Relaxed structures: I4/m Ti5Se4(110) on I4/mmm CaO2(001)

4 cells of Ti5Se4(110) on 9 of CaO2(001), with [1-1-1] along [120]; the film is strained by +4.7% and −3.2% in the plane and −0.4% along its normal. The learned potential PET-MAD placed the film on the substrate, for up to three pairs of terminations. DFT then relaxed up to 6 Å on each side of the interface, with the rest of the substrate held and the rest of the film rigid, and the same atoms of each slab alone.

The interface (54 Ca, 108 O, 32 Se and 40 Ti atoms), relaxed in r2SCAN+rVV10:
234
Lattice="3.2731 6.5462 0 -13.0925 3.2731 0 0 0 46.08" pbc="T T F"
O -9.822 3.264 6.971
O -6.549 3.264 6.971
O -3.276 3.264 6.971
O -0.003 3.264 6.971
O -9.822 6.537 6.971
O -6.549 6.537 6.971
O -3.276 6.537 6.971
O -0.003 6.537 6.971
O -9.822 9.81 6.971
Ca -4.912 1.629 7.793
Ca -1.639 1.629 7.793
Ca -11.459 4.902 7.793
Ca -8.185 4.902 7.793
Ca -4.912 4.902 7.793
Ca -1.639 4.902 7.793
Ca 1.634 4.902 7.793
Ca -8.185 8.175 7.793
Ca -4.912 8.175 7.793
O -9.82 3.267 8.48
O -6.547 3.267 8.48
O -3.273 3.267 8.48
O 0 3.267 8.48
O -9.82 6.54 8.48
O -6.547 6.54 8.48
O -3.273 6.54 8.48
O 0 6.54 8.48
O -9.82 9.813 8.48
O -4.924 1.641 10.333
O -1.651 1.641 10.333
O -11.47 4.914 10.333
O -8.197 4.914 10.333
O -4.924 4.914 10.333
O -1.651 4.914 10.333
O 1.622 4.914 10.333
O -8.197 8.188 10.333
O -4.924 8.188 10.333
Ca -9.829 3.274 11.095
Ca -6.556 3.274 11.095
Ca -3.283 3.274 11.095
Ca -0.01 3.274 11.095
Ca -9.829 6.547 11.095
Ca -6.556 6.547 11.095
Ca -3.283 6.547 11.095
Ca -0.01 6.547 11.095
Ca 3.264 6.547 11.095
O -4.91 1.637 11.831
O -1.637 1.637 11.831
O -11.456 4.91 11.831
O -8.183 4.91 11.831
O -4.91 4.91 11.831
O -1.637 4.91 11.831
O 1.637 4.91 11.831
O -8.183 8.183 11.831
O -4.91 8.183 11.831
O 0 0 13.644
O -9.819 3.273 13.644
O -6.546 3.273 13.644
O -3.273 3.273 13.644
O 0 3.273 13.644
O -9.819 6.546 13.644
O -6.546 6.546 13.644
O -3.273 6.546 13.644
O 0 6.546 13.644
Ca -4.91 1.637 14.396
Ca -1.637 1.637 14.396
Ca -11.456 4.91 14.396
Ca -8.183 4.91 14.396
Ca -4.91 4.91 14.396
Ca -1.637 4.91 14.396
Ca 1.637 4.91 14.396
Ca -8.183 8.183 14.396
Ca -4.91 8.183 14.396
O 0 0 15.147
O -9.819 3.273 15.147
O -6.546 3.273 15.147
O -3.273 3.273 15.147
O 0 3.273 15.147
O -9.819 6.546 15.147
O -6.546 6.546 15.147
O -3.273 6.546 15.147
O 0 6.546 15.147
O -4.91 1.637 16.961
O -1.637 1.637 16.961
O -11.456 4.91 16.961
O -8.183 4.91 16.961
O -4.91 4.91 16.961
O -1.637 4.91 16.961
O 1.637 4.91 16.961
O -8.183 8.183 16.961
O -4.91 8.183 16.961
Ca 0 0 17.713
Ca -9.819 3.273 17.713
Ca -6.546 3.273 17.713
Ca -3.273 3.273 17.713
Ca 0 3.273 17.713
Ca -9.819 6.546 17.713
Ca -6.546 6.546 17.713
Ca -3.273 6.546 17.713
Ca 0 6.546 17.713
O -4.91 1.637 18.464
O -1.637 1.637 18.464
O -11.456 4.91 18.464
O -8.183 4.91 18.464
O -4.91 4.91 18.464
O -1.637 4.91 18.464
O 1.637 4.91 18.464
O -8.183 8.183 18.464
O -4.91 8.183 18.464
O 0 0 20.278
O -9.819 3.273 20.278
O -6.546 3.273 20.278
O -3.273 3.273 20.278
O 0 3.273 20.278
O -9.819 6.546 20.278
O -6.546 6.546 20.278
O -3.273 6.546 20.278
O 0 6.546 20.278
Ca -4.944 1.647 20.768
Ca -11.513 4.944 20.75
Ca -4.943 8.212 20.799
Ca 1.566 4.936 20.98
Ca -8.268 8.203 21.032
Ca -1.711 1.653 21.303
Ca -1.726 4.911 21.255
Ca -8.288 5.012 21.349
Ca -5.003 4.962 21.275
O -3.496 3.234 21.745
O -9.984 3.372 21.725
O -0.024 0.095 21.762
O -6.73 3.275 21.752
O -0.046 3.263 21.763
O -10.056 6.56 21.756
O -0.163 6.615 21.754
O -6.586 6.729 21.759
O -3.354 6.726 21.767
O -8.398 8.208 23.449
O 1.541 4.777 23.544
O -1.731 4.866 23.629
O -1.728 1.601 23.707
O -4.997 4.939 23.674
O -8.335 5.01 23.74
Ca -10.008 3.357 23.903
Ca -3.285 3.286 24.021
Ca -6.664 3.442 24.049
Ca -0.14 3.248 24.148
Ca -0.175 6.473 24.093
Ca -6.678 6.56 24.146
Ca -3.426 6.426 24.199
Ca 3.03 6.49 24.155
O -5.107 8.408 24.233
O -5.01 1.802 24.309
Ca -9.885 6.596 24.483
O -11.596 4.818 24.593
O -8.302 8.219 24.937
O 1.379 5.016 25.019
O -1.825 6.445 26.028
Ti -5.263 8.464 26.126
Ti -5.061 1.599 26.161
O -5.556 6.773 26.177
O -6.727 2.438 26.313
O -9.884 3.297 26.269
O -3.239 2.292 26.448
Ti -11.278 4.573 26.432
O -0.257 1.645 26.682
O -10.431 5.99 26.679
Ti -1.813 1.874 27.475
Se 0.688 6.353 28.633
Se -9.03 9.025 28.699
Se -2.539 7.348 28.837
Se -5.782 8.21 28.849
Se -1.718 3.512 29.421
Se -5.002 4.396 29.558
Se -8.254 5.225 29.568
Se -11.523 6.048 29.598
Ti 2.177 5.129 30.268
Ti -4.432 6.74 30.33
Ti -7.717 7.584 30.29
Ti -1.185 5.916 30.362
Ti -2.263 1.345 30.726
Ti -5.485 2.242 30.839
Ti -12.039 3.87 30.807
Ti -8.757 3.09 30.85
Ti -0.123 3.221 31.408
Ti -3.282 4.01 31.389
Ti -6.598 4.868 31.465
Ti -9.873 5.698 31.462
Se 0.508 5.609 32.231
Se -9.326 8.083 32.242
Se -2.804 6.407 32.285
Se -6.07 7.275 32.255
Ti -0.704 0.442 32.98
Ti -4.021 1.252 32.979
Ti -7.245 2.088 32.991
Ti -10.552 2.934 32.992
Se -1.917 2.725 33.108
Se -5.146 3.606 33.149
Se -11.728 5.259 33.147
Se -8.436 4.427 33.169
Ti -2.162 1.672 35.439
Ti -5.435 2.49 35.439
Ti -8.708 3.309 35.439
Ti -11.981 4.127 35.439
Se 2.285 5.89 35.397
Se -0.988 6.708 35.397
Se -4.261 7.526 35.397
Se -7.534 8.345 35.397
Se -0.082 3.099 36.177
Se -3.355 3.917 36.177
Se -6.628 4.736 36.177
Se -9.901 5.554 36.177
Ti 0.45 5.473 37.162
Ti -2.823 6.291 37.162
Ti -6.096 7.109 37.162
Ti -9.369 7.927 37.162
Ti -0.63 0.821 37.59
Ti -3.904 1.639 37.59
Ti -7.177 2.457 37.59
Ti -10.45 3.275 37.59
Ti -1.713 3.538 38.125
Ti -4.986 4.357 38.125
Ti -8.259 5.175 38.125
Ti -11.533 5.993 38.125
Se 2.09 5.084 39.123
Se -1.184 5.902 39.123
Se -4.457 6.72 39.123
Se -7.73 7.539 39.123
Ti -2.375 0.79 39.551
Ti -5.648 1.608 39.551
Ti -8.921 2.427 39.551
Ti -12.194 3.245 39.551
Se -0.285 2.243 39.868
Se -3.558 3.061 39.868
Se -6.831 3.879 39.868
Se -10.104 4.697 39.868

The strained slab of I4/m Ti5Se4(110) alone (32 Se and 40 Ti atoms), relaxed in r2SCAN+rVV10:
72
Lattice="3.2731 6.5462 0 -13.0925 3.2731 0 0 0 25.6" pbc="T T F"
Se -0.145 6.612 7.155
Se -3.418 7.43 7.155
Se -6.691 8.248 7.155
Se -9.964 9.066 7.155
Ti -1.329 1.512 7.465
Ti -4.602 2.331 7.465
Ti -7.875 3.149 7.465
Ti -11.148 3.967 7.465
Se 0.753 2.945 7.9
Se -2.52 3.764 7.901
Se -5.793 4.582 7.901
Se -9.066 5.4 7.901
Ti 1.276 5.296 8.897
Ti -1.997 6.114 8.897
Ti -5.27 6.932 8.897
Ti -8.543 7.751 8.897
Ti 0.206 0.682 9.417
Ti -3.067 1.5 9.417
Ti -6.34 2.318 9.417
Ti -9.613 3.136 9.417
Ti -0.869 3.424 9.858
Ti -4.142 4.242 9.858
Ti -7.415 5.061 9.858
Ti -10.688 5.879 9.858
Se -0.34 5.778 10.845
Se -3.613 6.597 10.845
Se -6.887 7.415 10.845
Se -10.16 8.233 10.845
Ti -1.537 0.646 11.517
Ti -4.811 1.464 11.517
Ti -8.084 2.283 11.517
Ti -11.357 3.101 11.517
Se 0.567 2.166 11.623
Se -2.706 2.984 11.623
Se -5.979 3.802 11.623
Se -9.252 4.62 11.623
Ti 0.322 1.159 13.994
Ti -2.952 1.978 13.994
Ti -6.225 2.796 13.994
Ti -9.498 3.614 13.994
Se 1.495 6.195 13.953
Se -1.778 7.014 13.953
Se -5.051 7.832 13.953
Se -8.324 8.65 13.953
Se -0.872 3.405 14.733
Se -4.145 4.223 14.733
Se -7.418 5.041 14.733
Se -10.691 5.859 14.733
Ti -0.34 5.778 15.717
Ti -3.613 6.596 15.717
Ti -6.886 7.415 15.717
Ti -10.159 8.233 15.717
Ti -1.42 1.126 16.145
Ti -4.693 1.944 16.145
Ti -7.967 2.763 16.145
Ti -11.24 3.581 16.145
Ti 0.77 3.025 16.681
Ti -2.503 3.844 16.681
Ti -5.776 4.662 16.681
Ti -9.049 5.48 16.681
Se 1.3 5.389 17.678
Se -1.974 6.208 17.678
Se -5.247 7.026 17.678
Se -8.52 7.844 17.678
Ti 0.109 0.277 18.107
Ti -3.164 1.096 18.107
Ti -6.438 1.914 18.107
Ti -9.711 2.732 18.107
Se -1.075 2.548 18.423
Se -4.348 3.366 18.423
Se -7.621 4.185 18.423
Se -10.894 5.003 18.423
